Relaxed structures from a DFT study of SiHCl adsorbed on Si-terminated TiSi(210) (axes b < c < a)

They can include metastable forms and reference structures, such as a clean host or a free molecule. Learned potentials proposed many of the starting structures, and made any amorphous part.

A slab (ClHSi33Ti32), relaxed in rev-vdW-DF2 with the first 36 atoms held:
67
Lattice="10.9641 0 0 -4.5495 8.8918 0 0 0 25" pbc="T T F"
Si -0.157 1.901 6
Si 4.657 3.206 6
Si -2.432 6.347 6
Si 2.382 7.652 6
Ti 2.087 3.151 6.142
Ti 6.984 4.295 6.142
Ti -0.188 7.597 6.142
Ti 4.709 8.741 6.142
Ti 1.447 0.019 6.636
Ti 6.344 1.162 6.636
Ti -0.828 4.465 6.636
Ti 4.069 5.608 6.636
Si 3.774 1.107 6.778
Si 8.588 2.413 6.778
Si 1.499 5.553 6.778
Si 6.313 6.859 6.778
Si 8.401 0.67 8.426
Si 2.251 1.975 8.426
Si 6.126 5.116 8.426
Si -0.024 6.421 8.426
Ti -0.319 1.92 8.568
Ti 4.578 3.064 8.568
Ti -2.594 6.366 8.568
Ti 2.303 7.51 8.568
Ti 7.73 3.234 9.062
Ti 1.663 4.377 9.062
Ti 5.455 7.68 9.062
Ti -0.612 8.823 9.062
Si 6.182 1.181 9.204
Si -0.907 4.322 9.204
Si 3.907 5.627 9.204
Si -3.182 8.768 9.204
Si -0.155 0.744 10.852
Si 3.72 3.885 10.852
Si -2.43 5.19 10.852
Si 1.445 8.331 10.852
Ti 8.235 0.69 11.033
Ti 2.182 1.816 11.027
Ti 5.952 5.135 11.042
Ti -0.102 6.269 11.044
Ti 5.314 2 11.521
Ti -0.745 3.143 11.501
Ti 3.041 6.458 11.498
Ti -3.015 7.59 11.508
Si 7.626 3.13 11.617
Si 1.526 4.347 11.621
Si 5.353 7.575 11.629
Si -0.758 8.795 11.671
Ti -0.203 0.615 13.347
Ti 1.339 8.284 13.343
Si 1.312 2.7 13.444
Ti 3.587 3.912 13.374
Ti -2.468 5.053 13.351
Si 6.203 3.895 13.511
Si -0.966 7.154 13.533
Si 3.917 8.35 13.515
Ti 7.94 1.905 13.754
Ti 0.673 5.267 13.771
Ti 5.593 6.328 13.776
Ti 2.959 0.816 13.947
Si 5.392 1.732 14.165
Si -0.886 3.175 14.194
Si 2.967 6.284 14.181
Si -3.216 7.586 14.17
Si 3.922 3.018 15.657
Cl 2.659 1.281 16.387
H 4.804 3.039 16.875

A slab (ClHSi33Ti32), relaxed in rev-vdW-DF2 with the first 36 atoms held:
67
Lattice="10.9641 0 0 -4.5495 8.8918 0 0 0 25" pbc="T T F"
Si -0.157 1.901 6
Si 4.657 3.206 6
Si -2.432 6.347 6
Si 2.382 7.652 6
Ti 2.087 3.151 6.142
Ti 6.984 4.295 6.142
Ti -0.188 7.597 6.142
Ti 4.709 8.741 6.142
Ti 1.447 0.019 6.636
Ti 6.344 1.162 6.636
Ti -0.828 4.465 6.636
Ti 4.069 5.608 6.636
Si 3.774 1.107 6.778
Si 8.588 2.413 6.778
Si 1.499 5.553 6.778
Si 6.313 6.859 6.778
Si 8.401 0.67 8.426
Si 2.251 1.975 8.426
Si 6.126 5.116 8.426
Si -0.024 6.421 8.426
Ti -0.319 1.92 8.568
Ti 4.578 3.064 8.568
Ti -2.594 6.366 8.568
Ti 2.303 7.51 8.568
Ti 7.73 3.234 9.062
Ti 1.663 4.377 9.062
Ti 5.455 7.68 9.062
Ti -0.612 8.823 9.062
Si 6.182 1.181 9.204
Si -0.907 4.322 9.204
Si 3.907 5.627 9.204
Si -3.182 8.768 9.204
Si -0.155 0.744 10.852
Si 3.72 3.885 10.852
Si -2.43 5.19 10.852
Si 1.445 8.331 10.852
Ti 8.225 0.703 11.029
Ti 2.171 1.825 11.038
Ti 5.957 5.141 11.045
Ti -0.102 6.27 11.033
Ti 5.329 1.998 11.515
Ti -0.748 3.141 11.506
Ti 3.048 6.445 11.503
Ti -3.029 7.588 11.509
Si 1.516 4.351 11.616
Si 5.346 7.585 11.618
Si -0.762 8.794 11.622
Si 7.631 3.129 11.673
Ti -0.202 0.635 13.348
Ti 3.578 3.97 13.345
Ti -2.482 5.096 13.357
Ti 1.305 8.368 13.375
Si 1.31 2.74 13.514
Si 6.193 3.966 13.52
Si -0.978 7.176 13.518
Si 3.909 8.373 13.453
Ti 2.9 0.815 13.761
Ti 0.671 5.282 13.762
Ti 5.58 6.373 13.774
Ti 7.854 1.909 13.953
Si 5.12 1.952 14.123
Si -0.919 3.216 14.166
Si 2.973 6.302 14.173
Si -3.213 7.628 14.197
Si 5.985 0.346 15.676
Cl 7.894 1.348 16.395
H 5.224 0.668 16.935

A slab (ClHSi33Ti32), relaxed in rev-vdW-DF2 with the first 36 atoms held:
67
Lattice="10.9641 0 0 -4.5495 8.8918 0 0 0 25" pbc="T T F"
Si -0.157 1.901 6
Si 4.657 3.206 6
Si -2.432 6.347 6
Si 2.382 7.652 6
Ti 2.087 3.151 6.142
Ti 6.984 4.295 6.142
Ti -0.188 7.597 6.142
Ti 4.709 8.741 6.142
Ti 1.447 0.019 6.636
Ti 6.344 1.162 6.636
Ti -0.828 4.465 6.636
Ti 4.069 5.608 6.636
Si 3.774 1.107 6.778
Si 8.588 2.413 6.778
Si 1.499 5.553 6.778
Si 6.313 6.859 6.778
Si 8.401 0.67 8.426
Si 2.251 1.975 8.426
Si 6.126 5.116 8.426
Si -0.024 6.421 8.426
Ti -0.319 1.92 8.568
Ti 4.578 3.064 8.568
Ti -2.594 6.366 8.568
Ti 2.303 7.51 8.568
Ti 7.73 3.234 9.062
Ti 1.663 4.377 9.062
Ti 5.455 7.68 9.062
Ti -0.612 8.823 9.062
Si 6.182 1.181 9.204
Si -0.907 4.322 9.204
Si 3.907 5.627 9.204
Si -3.182 8.768 9.204
Si -0.155 0.744 10.852
Si 3.72 3.885 10.852
Si -2.43 5.19 10.852
Si 1.445 8.331 10.852
Ti 8.229 0.7 11.024
Ti 2.173 1.819 11.041
Ti 5.955 5.149 11.037
Ti -0.098 6.267 11.034
Ti 5.314 2 11.505
Ti -0.752 3.137 11.514
Ti 3.043 6.441 11.502
Ti -3.023 7.583 11.506
Si 7.615 3.131 11.634
Si 1.517 4.342 11.628
Si 5.342 7.594 11.625
Si -0.756 8.792 11.625
Ti -2.513 5.106 13.341
Ti -0.201 0.62 13.426
Ti 3.592 3.936 13.353
Ti 1.317 8.374 13.352
Si 1.33 2.737 13.522
Si 6.167 3.923 13.512
Si -0.953 7.171 13.512
Si 3.894 8.382 13.488
Ti 2.952 0.826 13.778
Ti 7.866 1.931 13.845
Ti 0.705 5.3 13.776
Ti 5.601 6.356 13.757
Si 5.229 1.845 14.195
Si -0.912 3.297 14.17
Si 2.987 6.311 14.189
Si -3.182 7.603 14.176
H -0.231 0.504 15.333
Si 9.461 1.408 15.652
Cl -0.89 1.837 17.609

A slab (ClHSi33Ti32), relaxed in rev-vdW-DF2 with the first 36 atoms held:
67
Lattice="10.9641 0 0 -4.5495 8.8918 0 0 0 25" pbc="T T F"
Si -0.157 1.901 6
Si 4.657 3.206 6
Si -2.432 6.347 6
Si 2.382 7.652 6
Ti 2.087 3.151 6.142
Ti 6.984 4.295 6.142
Ti -0.188 7.597 6.142
Ti 4.709 8.741 6.142
Ti 1.447 0.019 6.636
Ti 6.344 1.162 6.636
Ti -0.828 4.465 6.636
Ti 4.069 5.608 6.636
Si 3.774 1.107 6.778
Si 8.588 2.413 6.778
Si 1.499 5.553 6.778
Si 6.313 6.859 6.778
Si 8.401 0.67 8.426
Si 2.251 1.975 8.426
Si 6.126 5.116 8.426
Si -0.024 6.421 8.426
Ti -0.319 1.92 8.568
Ti 4.578 3.064 8.568
Ti -2.594 6.366 8.568
Ti 2.303 7.51 8.568
Ti 7.73 3.234 9.062
Ti 1.663 4.377 9.062
Ti 5.455 7.68 9.062
Ti -0.612 8.823 9.062
Si 6.182 1.181 9.204
Si -0.907 4.322 9.204
Si 3.907 5.627 9.204
Si -3.182 8.768 9.204
Si -0.155 0.744 10.852
Si 3.72 3.885 10.852
Si -2.43 5.19 10.852
Si 1.445 8.331 10.852
Ti 8.231 0.692 11.034
Ti 2.166 1.835 11.042
Ti 5.956 5.144 11.037
Ti -0.103 6.264 11.024
Ti 5.32 2 11.507
Ti -0.736 3.138 11.496
Ti 3.045 6.448 11.511
Ti -3.019 7.586 11.54
Si 7.622 3.127 11.622
Si 5.35 7.581 11.631
Si -0.755 8.812 11.601
Si 1.513 4.369 11.678
Ti -2.493 5.049 13.349
Ti 1.316 8.369 13.346
Ti -0.21 0.633 13.356
Ti 3.602 3.912 13.358
Si -0.967 7.193 13.395
Si 1.314 2.732 13.534
Si 6.169 3.914 13.509
Si 3.905 8.356 13.511
Ti 2.957 0.835 13.76
Ti 7.857 1.889 13.769
Ti 5.598 6.351 13.779
Ti 0.633 5.288 13.947
Si -0.936 3.125 14.144
Si 5.242 1.842 14.195
Si 2.984 6.275 14.185
Si -3.173 7.681 14.257
Si -2.196 5.738 15.653
Cl -0.049 5.825 16.368
H -2.78 6.007 17.014

A slab (ClHSi33Ti32), relaxed in rev-vdW-DF2 with the first 36 atoms held:
67
Lattice="10.9641 0 0 -4.5495 8.8918 0 0 0 25" pbc="T T F"
Si -0.157 1.901 6
Si 4.657 3.206 6
Si -2.432 6.347 6
Si 2.382 7.652 6
Ti 2.087 3.151 6.142
Ti 6.984 4.295 6.142
Ti -0.188 7.597 6.142
Ti 4.709 8.741 6.142
Ti 1.447 0.019 6.636
Ti 6.344 1.162 6.636
Ti -0.828 4.465 6.636
Ti 4.069 5.608 6.636
Si 3.774 1.107 6.778
Si 8.588 2.413 6.778
Si 1.499 5.553 6.778
Si 6.313 6.859 6.778
Si 8.401 0.67 8.426
Si 2.251 1.975 8.426
Si 6.126 5.116 8.426
Si -0.024 6.421 8.426
Ti -0.319 1.92 8.568
Ti 4.578 3.064 8.568
Ti -2.594 6.366 8.568
Ti 2.303 7.51 8.568
Ti 7.73 3.234 9.062
Ti 1.663 4.377 9.062
Ti 5.455 7.68 9.062
Ti -0.612 8.823 9.062
Si 6.182 1.181 9.204
Si -0.907 4.322 9.204
Si 3.907 5.627 9.204
Si -3.182 8.768 9.204
Si -0.155 0.744 10.852
Si 3.72 3.885 10.852
Si -2.43 5.19 10.852
Si 1.445 8.331 10.852
Ti 8.232 0.697 11.038
Ti 2.166 1.823 11.028
Ti 5.955 5.14 11.04
Ti -0.101 6.267 11.034
Ti 5.325 2 11.504
Ti -0.745 3.143 11.494
Ti 3.043 6.442 11.51
Ti -3.021 7.592 11.508
Si 7.623 3.133 11.623
Si 1.519 4.343 11.621
Si 5.345 7.579 11.63
Si -0.759 8.804 11.641
Ti -2.466 5.046 13.344
Ti -0.227 0.608 13.411
Ti 3.594 3.915 13.352
Ti 1.324 8.354 13.354
Si 1.321 2.723 13.499
Si 6.186 3.904 13.518
Si -0.93 7.149 13.499
Si 3.89 8.352 13.517
Ti 2.944 0.809 13.845
Ti 7.871 1.9 13.771
Ti 0.667 5.251 13.775
Ti 5.559 6.321 13.77
Si -0.929 3.199 14.148
Si -3.192 7.494 14.135
Si 5.249 1.832 14.195
Si 2.954 6.278 14.193
H -0.241 0.759 15.332
Si 1.299 0.501 15.662
Cl -3.595 8.826 17.647
